Relaxed structures: Ia-3 Gd2O3(110) on Pnma GdAlO3(001)

1 cell of Gd2O3(110) on 2 of GdAlO3(001), with [1-1-1] along [110]; the film is strained by −1.5% and −2.3% in the plane and +1.6% along its normal. The learned potential PET-MAD placed the film on the substrate, for up to three pairs of terminations. DFT then relaxed up to 6 Å on each side of the interface, with the rest of the substrate held and the rest of the film rigid, and the same atoms of each slab alone.

The strained slab of Ia-3 Gd2O3(110) alone (40 Gd and 60 O atoms), relaxed in r2SCAN+rVV10:
100
Lattice="5.2782 7.4027 0 -5.2782 7.4027 0 0 0 30.72" pbc="T T F"
O 1.021 5.201 6.504
O -3.545 9.106 6.524
Gd 0.111 11.223 6.511
O -1.143 13.036 6.567
Gd -4.838 7.242 6.739
O 1.105 9.258 6.723
Gd 0.35 7.218 6.779
O -3.634 5.222 6.869
O 4.186 8.747 6.93
Gd 0.139 3.233 6.961
Gd 2.705 5.191 8.177
O -1.234 7.265 8.224
O -1.023 10.789 8.322
Gd 2.675 9.137 8.448
O -1.494 3.697 8.489
Gd -2.575 9.081 8.538
O 1.58 7.103 8.584
O 1.331 3.451 8.848
Gd -2.611 5.574 8.841
O -4.108 7.391 8.821
O 3.645 5.495 10.301
Gd 0.055 7.468 10.257
O 4.118 8.867 10.308
O 1.307 9.404 10.392
Gd -0.281 3.517 10.484
Gd -0.323 10.945 10.494
O -1.58 8.972 10.638
O 1.306 12.471 10.589
O -1.123 5.603 10.664
Gd 0.012 14.42 10.737
O 1.306 3.592 12.084
O 1.145 7.084 12.181
Gd 2.655 8.868 12.154
O -3.662 7.391 12.323
Gd -2.605 5.388 12.408
Gd 2.672 5.389 12.409
O -1.549 3.384 12.493
O -1.079 11.094 12.637
O 4.04 7.184 12.733
Gd -2.589 9.312 12.661
Gd 0.025 3.762 14.079
O -1.243 5.707 14.242
O 1.667 9.193 14.183
O 1.208 12.579 14.171
Gd -4.928 7.244 14.335
Gd 0.382 7.245 14.333
O -1.244 8.785 14.423
O 1.198 1.913 14.501
O 1.649 5.292 14.479
Gd 0.036 10.722 14.584
O 4.031 7.298 15.932
O -1.08 3.377 16.03
Gd -2.582 5.17 16.006
O -1.544 11.093 16.167
O -3.664 7.087 16.348
Gd -2.605 9.091 16.257
Gd 2.671 9.09 16.257
Gd 2.648 5.608 16.506
O 1.148 7.401 16.485
O 1.315 10.881 16.582
Gd 0.032 0.057 17.93
O -1.584 5.483 18.036
O -1.129 8.864 18.013
O 1.312 1.991 18.091
Gd -0.318 3.531 18.182
Gd -0.283 10.936 18.178
O 1.308 5.069 18.27
O 3.68 8.987 18.33
O -1.141 13.004 18.344
Gd 0.041 7.013 18.435
O 1.314 10.989 19.722
O -4.116 7.068 19.814
Gd -2.621 8.85 19.808
Gd -2.597 5.389 20.041
Gd 2.657 5.374 20.049
O 1.625 7.388 19.996
O -1.562 10.774 20.122
O -1.096 3.694 20.317
Gd 2.682 9.325 20.281
O -1.218 7.165 20.395
Gd -0.015 11.161 21.703
O 1.195 5.142 21.813
O 4.037 5.689 21.807
O -3.684 9.18 21.771
Gd -4.934 7.234 21.956
Gd 0.374 7.215 22.04
O -3.638 5.299 22.052
O 4.013 8.802 22.078
O 1.205 9.316 22.115
Gd -0.025 3.345 22.356
Gd 2.643 5.073 23.518
O -1.294 7.251 23.456
O -1.163 10.733 23.494
Gd -2.663 9.108 23.7
Gd 2.627 9.085 23.675
O -1.76 3.688 23.825
Gd -2.639 5.709 23.895
O 1.912 7.091 23.869
O -4.093 7.329 24.009
O 1.353 3.43 24.072

The interface (28 Al, 68 Gd and 144 O atoms), relaxed in r2SCAN+rVV10:
240
Lattice="5.2782 7.4027 0 -5.2782 7.4027 0 0 0 50.4" pbc="T T F"
O 1.694 3.576 6.871
O -3.583 7.53 6.872
O 1.695 7.53 6.872
O 1.694 10.979 6.871
O -0.003 5.552 7.414
O -0.003 12.955 7.414
Gd -2.867 5.554 7.671
Gd 2.411 5.554 7.671
Gd -2.555 9.257 7.705
Gd 2.723 9.257 7.705
Al 0.14 3.751 7.841
Al -5.138 7.353 7.841
Al 0.14 7.353 7.841
Al 0.14 11.154 7.841
O -0.217 1.851 7.917
O -0.217 9.254 7.917
O -1.523 3.978 8.801
O -1.522 7.124 8.803
O 3.756 7.124 8.803
O -1.524 11.38 8.801
O 1.065 3.982 9.389
O -4.212 7.119 9.388
O 1.066 7.119 9.388
O 1.065 11.385 9.389
O -2.788 9.253 9.92
O 2.49 9.253 9.92
Gd -0.284 5.552 10.28
Al -2.638 7.405 10.348
Al 2.64 7.405 10.348
Al -2.638 11.101 10.348
Al 2.64 11.101 10.348
Gd -0.284 12.954 10.28
Gd 0.226 1.851 10.416
Gd 0.226 9.253 10.416
O -2.512 5.551 10.773
O 2.766 5.551 10.773
O -1.116 3.369 11.438
O -1.116 7.734 11.438
O 4.162 7.734 11.438
O -1.116 10.772 11.438
O 1.548 3.381 11.881
O -3.73 7.723 11.881
O 1.548 7.723 11.881
O 1.548 10.784 11.881
O 0.082 5.552 12.546
O 0.082 12.955 12.546
Al 0 0 12.942
Al 0 3.701 12.942
Al 0 7.403 12.942
Gd -2.424 9.253 12.893
Gd 2.854 9.253 12.893
Al 0 11.104 12.942
Gd -2.854 5.552 12.992
Gd 2.424 5.552 12.992
O -0.082 1.851 13.339
O -0.082 9.253 13.339
O -1.509 4.001 14.06
O -1.509 7.103 14.06
O 3.769 7.103 14.06
O -1.509 11.404 14.06
O 1.13 4.001 14.432
O -4.148 7.103 14.432
O 1.13 7.103 14.432
O 1.13 11.404 14.432
O -2.721 9.253 15.153
O 2.557 9.253 15.153
Al -2.639 3.701 15.55
Al 2.639 3.701 15.55
Gd -0.215 5.552 15.5
Al -2.639 7.403 15.55
Al 2.639 7.403 15.55
Gd -0.215 12.955 15.5
Gd 0.215 1.851 15.599
Gd 0.215 9.253 15.599
O -2.557 5.552 15.947
O 2.721 5.552 15.947
O -1.13 3.401 16.668
O -1.13 7.703 16.668
O 4.148 7.703 16.668
O -1.13 10.804 16.668
O 1.509 3.401 17.039
O -3.769 7.703 17.039
O 1.509 7.703 17.039
O 1.509 10.804 17.039
O 0.082 5.552 17.76
O 0.082 12.955 17.76
Gd -2.424 9.253 18.107
Gd 2.854 9.253 18.107
Al 0 0 18.157
Al 0 3.701 18.157
Gd -2.854 5.552 18.207
Gd 2.424 5.552 18.207
Al 0 7.403 18.157
Al 0 11.104 18.157
O -0.082 1.851 18.554
O -0.082 9.253 18.554
O -1.529 4.014 19.248
O -1.531 7.096 19.243
O 3.755 7.111 19.242
O -1.526 11.39 19.237
O 1.127 3.983 19.662
O -4.149 7.105 19.674
O 1.132 7.129 19.664
O 1.134 11.395 19.678
O -2.767 9.239 20.388
O 2.555 9.268 20.383
Gd -0.245 5.559 20.697
Gd -0.201 12.951 20.713
Gd 0.227 1.831 20.785
Al -2.628 3.719 20.83
Al -2.631 7.397 20.819
Al 2.644 7.436 20.767
Gd 0.276 9.276 20.777
Al -2.636 11.064 20.757
O 2.714 5.545 21.104
O -2.536 5.562 21.227
O -1.038 3.466 21.722
O 4.204 7.592 21.739
O -1.025 7.673 21.705
O -1.059 10.882 21.725
O 1.523 3.439 22.373
O -3.772 7.625 22.403
O 1.556 7.682 22.38
O 1.546 10.867 22.414
Al -0.145 3.65 23.223
O 0.2 5.569 23.156
Al -0.123 7.509 23.215
Al -0.167 11.033 23.244
O 0.109 12.938 23.203
Gd 2.49 5.548 23.276
Al 5.089 7.432 23.254
Gd -2.828 5.553 23.663
O 0.035 1.814 23.796
Gd -2.839 9.222 23.846
O 0.138 9.296 23.862
Gd 2.577 9.28 23.94
O -1.539 3.832 24.327
O 3.605 7.224 24.342
O -1.577 7.332 24.251
O -1.706 11.218 24.277
O -2.858 5.593 26.018
O -2.952 9.173 26.079
O 2.801 9.322 26.196
Gd -1.31 10.82 26.444
Gd -1.342 7.327 26.494
Gd -1.438 3.927 26.634
Gd 3.858 7.342 26.607
O 0.075 5.647 26.699
O -0.445 12.786 26.692
O -0.162 9.129 27.039
Gd -4.044 5.732 28.061
O 2.403 7.138 28.212
O -0.05 0.301 28.289
Gd -3.697 9.23 28.319
O -2.472 11.17 28.274
O -0.078 3.328 28.443
Gd 1.552 9.214 28.353
O -2.439 7.279 28.484
O 2.423 11.281 28.454
Gd 1.17 5.284 28.604
O -0.039 9.282 29.998
Gd 3.897 7.137 30.072
O 0.134 12.75 30.059
O -0.372 5.667 30.209
Gd -1.414 3.655 30.285
Gd -1.422 11.07 30.32
O 2.799 9.06 30.381
Gd -1.445 7.596 30.54
O -2.967 9.37 30.501
O 2.502 5.477 30.628
Gd 1.219 9.445 31.973
O 0.059 3.447 32.056
O -2.779 3.977 32.134
O 4.882 7.468 32.079
Gd 0.904 5.519 32.221
Gd 0.87 12.919 32.225
O -2.782 7.055 32.313
O 0.047 7.586 32.387
O -0.41 10.972 32.373
Gd -4.049 8.999 32.478
O 2.494 5.577 33.824
Gd -1.435 3.451 33.895
O 2.333 9.07 33.922
Gd -1.418 7.374 34.148
Gd 3.86 7.374 34.15
O -2.475 9.376 34.063
O -0.361 5.369 34.233
Gd -1.402 11.297 34.402
O 0.109 13.079 34.377
O -0.05 1.766 34.473
Gd 1.212 5.747 35.819
O -2.423 3.776 35.924
O -2.883 7.162 35.911
O -0.055 7.692 35.983
Gd -3.74 9.23 36.076
Gd 1.57 9.231 36.073
O 2.386 3.898 36.242
O 2.837 7.277 36.22
O -0.056 10.77 36.163
Gd 1.223 12.707 36.325
O -0.059 1.881 37.672
Gd -1.394 7.155 37.747
O 0.108 5.362 37.77
O -0.356 13.079 37.908
Gd -1.419 3.673 37.998
Gd -1.417 11.077 37.998
O -2.476 9.073 38.088
Gd 3.836 7.594 38.247
O 2.336 9.386 38.225
O -2.776 5.464 38.322
Gd 1.195 2.051 39.623
O -0.372 7.484 39.711
O 0.073 10.845 39.692
O 2.491 4.003 39.77
Gd 0.871 5.522 39.861
Gd 0.894 12.947 39.868
O 0.032 0.2 40.036
O 2.485 7.059 39.968
O -0.426 3.586 40.057
Gd 1.235 8.986 40.094
O -2.766 5.629 41.457
O -2.886 9.074 41.464
Gd -1.408 10.874 41.492
O 2.805 9.364 41.712
Gd -1.395 7.389 41.787
O -0.335 12.766 41.822
Gd 3.87 7.33 41.864
O 0.121 5.69 41.99
Gd -1.4 3.891 42.125
O -0.035 9.179 42.107
Gd -3.953 5.845 43.319
O 0.092 0.302 43.35
O -2.458 11.194 43.401
Gd -3.682 9.218 43.504
Gd 1.576 9.243 43.49
O 2.269 7.189 43.555
O 0.051 3.44 43.686
Gd 1.319 5.214 43.72
O -2.403 7.382 43.744
O 2.161 11.272 43.756

The strained slab of Ia-3 Gd2O3(110) alone (40 Gd and 60 O atoms), relaxed in r2SCAN+rVV10:
100
Lattice="5.2782 7.4027 0 -5.2782 7.4027 0 0 0 30.72" pbc="T T F"
O -2.763 5.61 6.503
O -2.988 9.116 6.571
O 3.011 9.372 6.711
Gd -1.525 10.78 6.657
O -0.571 12.77 6.766
Gd -1.494 7.353 6.869
Gd 3.771 7.373 6.917
Gd -1.454 3.963 7.074
O 0.049 5.734 7.082
O -0.174 9.255 7.176
Gd 1.134 13.102 8.259
O -0.122 0.252 8.543
O 2.38 7.159 8.527
Gd 1.516 9.25 8.607
O -2.459 11.161 8.563
Gd -3.768 9.219 8.67
O -0.09 3.369 8.828
O -2.494 7.263 8.831
O 2.382 11.313 8.811
Gd 1.151 5.303 8.945
O -0.072 9.278 10.284
Gd 3.863 7.148 10.387
O 0.098 12.762 10.36
O -0.392 5.684 10.543
Gd -1.464 3.679 10.624
Gd -1.436 11.073 10.626
O 2.762 9.075 10.682
O -2.988 9.384 10.837
O 2.481 5.486 10.947
Gd -1.478 7.6 10.863
Gd 1.187 9.452 12.289
O 0.027 3.454 12.372
O 4.851 7.475 12.395
O -2.811 3.984 12.45
Gd 0.873 5.526 12.537
Gd 0.838 12.927 12.541
O -2.814 7.062 12.629
O 0.015 7.593 12.703
O -0.442 10.979 12.689
Gd -4.081 9.006 12.794
O 2.462 5.584 14.14
Gd -1.467 3.458 14.21
O 2.301 9.077 14.238
O -2.506 9.383 14.379
O -0.393 5.376 14.549
Gd -1.449 7.381 14.464
Gd 3.828 7.381 14.466
Gd -1.433 11.304 14.718
O 0.077 13.086 14.693
O -0.082 1.774 14.789
Gd 1.181 5.755 16.135
O -2.455 3.783 16.24
O -2.915 7.169 16.227
O -0.087 7.699 16.299
Gd -3.772 9.237 16.392
Gd 1.538 9.238 16.389
O 2.805 7.284 16.536
O -0.088 10.777 16.479
O 2.354 3.905 16.558
Gd 1.192 12.714 16.641
O -0.091 1.888 17.988
O 0.076 5.369 18.086
Gd -1.426 7.162 18.063
O -0.388 13.086 18.224
Gd -1.451 3.68 18.314
Gd -1.449 11.084 18.314
O -2.508 9.08 18.404
O 2.304 9.393 18.541
O -2.807 5.471 18.638
Gd 3.804 7.601 18.563
Gd 1.163 2.058 19.939
O -0.404 7.492 20.027
O 0.041 10.852 20.008
O 2.459 4.011 20.086
Gd 0.84 5.529 20.177
Gd 0.863 12.954 20.184
O 2.453 7.066 20.284
O 0 0.207 20.352
O -0.457 3.593 20.372
Gd 1.203 8.993 20.41
O -2.798 5.636 21.773
O -2.918 9.081 21.78
Gd -1.439 10.881 21.808
O 2.774 9.371 22.028
Gd -1.427 7.396 22.103
O -0.367 12.773 22.138
Gd 3.839 7.338 22.18
O 0.09 5.697 22.306
Gd -1.432 3.898 22.441
O -0.067 9.186 22.423
Gd -3.984 5.852 23.635
O 0.06 0.309 23.666
O -2.49 11.201 23.717
Gd -3.714 9.225 23.819
Gd 1.544 9.25 23.806
O 2.237 7.196 23.871
O 0.02 3.447 24.002
Gd 1.288 5.221 24.036
O -2.434 7.389 24.06
O 2.129 11.279 24.072

The interface (28 Al, 68 Gd and 144 O atoms), relaxed in r2SCAN+rVV10:
240
Lattice="5.2782 7.4027 0 -5.2782 7.4027 0 0 0 50.4" pbc="T T F"
O 1.694 3.576 6.833
O -3.583 7.53 6.834
O 1.695 7.53 6.834
O 1.694 10.979 6.833
O -0.003 5.552 7.377
O -0.003 12.955 7.377
Gd -2.867 5.554 7.634
Gd 2.411 5.554 7.634
Gd -2.555 9.257 7.668
Gd 2.723 9.257 7.668
Al 0.14 3.751 7.803
Al -5.138 7.353 7.804
Al 0.14 7.353 7.804
Al 0.14 11.154 7.803
O -0.217 1.851 7.88
O -0.217 9.254 7.88
O -1.523 3.978 8.763
O -1.522 7.124 8.766
O 3.756 7.124 8.766
O -1.524 11.38 8.763
O -4.212 7.119 9.35
O 1.066 7.119 9.35
O 1.065 3.982 9.351
O 1.065 11.385 9.351
O -2.788 9.253 9.882
O 2.49 9.253 9.882
Gd -0.284 5.552 10.243
Gd -0.284 12.954 10.243
Al -2.638 7.405 10.31
Al 2.64 7.405 10.31
Al -2.638 11.101 10.311
Al 2.64 11.101 10.311
Gd 0.226 1.851 10.379
Gd 0.226 9.253 10.379
O -2.512 5.551 10.735
O 2.766 5.551 10.735
O -1.116 3.369 11.4
O -1.116 7.734 11.4
O 4.162 7.734 11.4
O -1.116 10.772 11.4
O 1.548 3.381 11.844
O -3.73 7.723 11.843
O 1.548 7.723 11.843
O 1.548 10.784 11.844
O 0.082 5.552 12.508
O 0.082 12.955 12.508
Al 0 0 12.905
Al 0 3.701 12.905
Al 0 7.403 12.905
Gd -2.424 9.253 12.855
Gd 2.854 9.253 12.855
Al 0 11.104 12.905
Gd -2.854 5.552 12.955
Gd 2.424 5.552 12.955
O -0.082 1.851 13.302
O -0.082 9.253 13.302
O -1.509 4.001 14.023
O -1.509 7.103 14.023
O 3.769 7.103 14.023
O -1.509 11.404 14.023
O 1.13 4.001 14.394
O -4.148 7.103 14.394
O 1.13 7.103 14.394
O 1.13 11.404 14.394
O -2.721 9.253 15.115
O 2.557 9.253 15.115
Al -2.639 3.701 15.512
Al 2.639 3.701 15.512
Gd -0.215 5.552 15.462
Al -2.639 7.403 15.512
Al 2.639 7.403 15.512
Gd -0.215 12.955 15.462
Gd 0.215 1.851 15.562
Gd 0.215 9.253 15.562
O -2.557 5.552 15.909
O 2.721 5.552 15.909
O -1.13 3.401 16.63
O -1.13 7.703 16.63
O 4.148 7.703 16.63
O -1.13 10.804 16.63
O 1.509 3.401 17.001
O -3.769 7.703 17.001
O 1.509 7.703 17.001
O 1.509 10.804 17.001
O 0.082 5.552 17.722
O 0.082 12.955 17.722
Al 0 0 18.119
Al 0 3.701 18.119
Al 0 7.403 18.119
Gd -2.424 9.253 18.07
Gd 2.854 9.253 18.07
Al 0 11.104 18.119
Gd -2.854 5.552 18.169
Gd 2.424 5.552 18.169
O -0.082 1.851 18.516
O -0.082 9.253 18.516
O -1.524 4.004 19.207
O -1.529 7.106 19.197
O 3.754 7.092 19.209
O -1.528 11.408 19.205
O 1.133 3.993 19.633
O -4.146 7.115 19.634
O 1.138 7.113 19.632
O 1.139 11.389 19.627
O 2.556 9.243 20.352
O -2.761 9.262 20.358
Gd 0.235 1.856 20.736
Al -2.628 3.691 20.75
Gd -0.207 5.557 20.671
Al -2.623 7.427 20.735
Gd 0.282 9.262 20.745
Gd -0.235 12.941 20.672
Al 2.654 7.385 20.77
Al -2.627 11.107 20.772
O -2.54 5.566 21.132
O 2.735 5.541 21.178
O -1.055 3.483 21.683
O -1.034 7.64 21.66
O 4.245 7.626 21.681
O -1.021 10.865 21.667
O 1.571 10.871 22.338
O 1.507 3.469 22.359
O -3.737 7.645 22.361
O 1.562 7.617 22.361
Al -0.178 3.653 23.191
O 0.098 5.567 23.152
Al 5.132 7.431 23.185
Al -0.141 7.513 23.171
Al -0.146 11.017 23.2
O 0.198 12.934 23.156
Gd -2.777 5.566 23.362
Gd 2.409 5.566 23.572
O 0.043 1.858 23.739
O 0.175 9.255 23.712
Gd 2.578 9.22 23.81
Gd -2.886 9.272 23.806
O -1.606 7.349 24.23
O -1.664 11.17 24.202
O -1.626 3.844 24.275
O 3.724 7.25 24.272
O 2.134 5.632 26.017
O -3.087 9.222 26.133
O 2.692 9.161 26.076
Gd -1.506 7.676 26.398
Gd -1.676 3.748 26.522
O -2.564 5.727 26.498
Gd 3.872 7.175 26.547
Gd -1.666 11.157 26.458
O -0.225 12.725 26.622
O -0.293 9.52 26.704
O -0.063 3.747 27.964
Gd 1.27 9.037 28.054
Gd 1.295 5.55 28.235
O -0.238 7.174 28.15
O -5.043 7.594 28.158
Gd 1.23 12.958 28.227
O 2.368 10.954 28.403
Gd 1.294 2.071 28.519
O 2.694 7.304 28.517
O -2.514 11.263 28.562
Gd -1.341 3.938 29.995
O -2.626 5.859 30.134
O 0.303 9.34 30.093
O -0.186 12.739 30.056
Gd 4.252 7.391 30.189
O -0.148 2.062 30.345
Gd -0.99 7.379 30.255
O -2.627 8.926 30.268
O 0.309 5.427 30.363
Gd -1.343 10.868 30.463
O 2.672 7.445 31.819
O -2.445 3.535 31.916
Gd 1.323 12.721 31.889
Gd 1.305 1.839 32.142
O 2.362 3.842 32.057
Gd 1.306 9.242 32.144
O -5.03 7.237 32.227
Gd 1.289 5.763 32.396
O -0.221 7.545 32.372
O -0.062 11.037 32.467
Gd 3.953 7.616 33.814
O -2.967 5.644 33.918
O -2.508 9.03 33.905
O -0.057 2.157 33.977
Gd -1.682 3.696 34.067
Gd -1.65 11.098 34.07
O -0.056 5.236 34.157
O 2.78 5.766 34.236
O 2.329 9.145 34.214
Gd -1.336 7.173 34.319
Gd -3.997 9.023 35.741
O -0.053 11.152 35.666
O 5.058 7.23 35.764
O 0.244 7.544 35.902
Gd 1.305 5.542 35.992
Gd 1.307 12.944 35.992
O 2.364 3.538 36.082
O -2.448 3.852 36.219
Gd 1.33 9.462 36.241
O -2.615 7.332 36.317
O -0.171 5.315 37.748
Gd -1.331 11.313 37.664
O 0.284 1.933 37.77
O 2.667 5.845 37.826
Gd -1.017 7.387 37.913
Gd 4.296 7.385 37.916
O 2.67 8.923 38.005
O -0.159 9.454 38.078
O 0.298 12.84 38.065
Gd -1.341 3.464 38.169
Gd 1.321 5.301 39.543
O -2.614 7.439 39.456
O -2.462 10.921 39.548
O 2.353 11.242 39.731
Gd 1.297 1.84 39.776
Gd 1.321 9.228 39.783
O 0.262 7.224 39.856
Gd -3.982 5.776 40.015
O -0.082 3.616 40.129
O 5.074 7.548 40.051
Gd -1.285 7.612 41.437
O 2.384 5.631 41.506
O 2.783 8.995 41.548
O -0.058 9.543 41.541
Gd -1.644 11.087 41.691
Gd -1.674 3.666 41.775
O -2.505 5.766 41.849
O -2.94 9.152 41.787
O -0.035 12.655 41.813
Gd 4.003 7.199 42.09
O -0.006 3.702 43.191
O -0.137 7.184 43.229
Gd 1.335 8.927 43.252
Gd -3.927 5.535 43.409
Gd 1.363 5.559 43.435
Gd 1.339 2.16 43.63
O -4.818 7.542 43.56
O 2.066 10.944 43.603
O -2.485 11.182 43.743
O 2.625 7.283 43.807
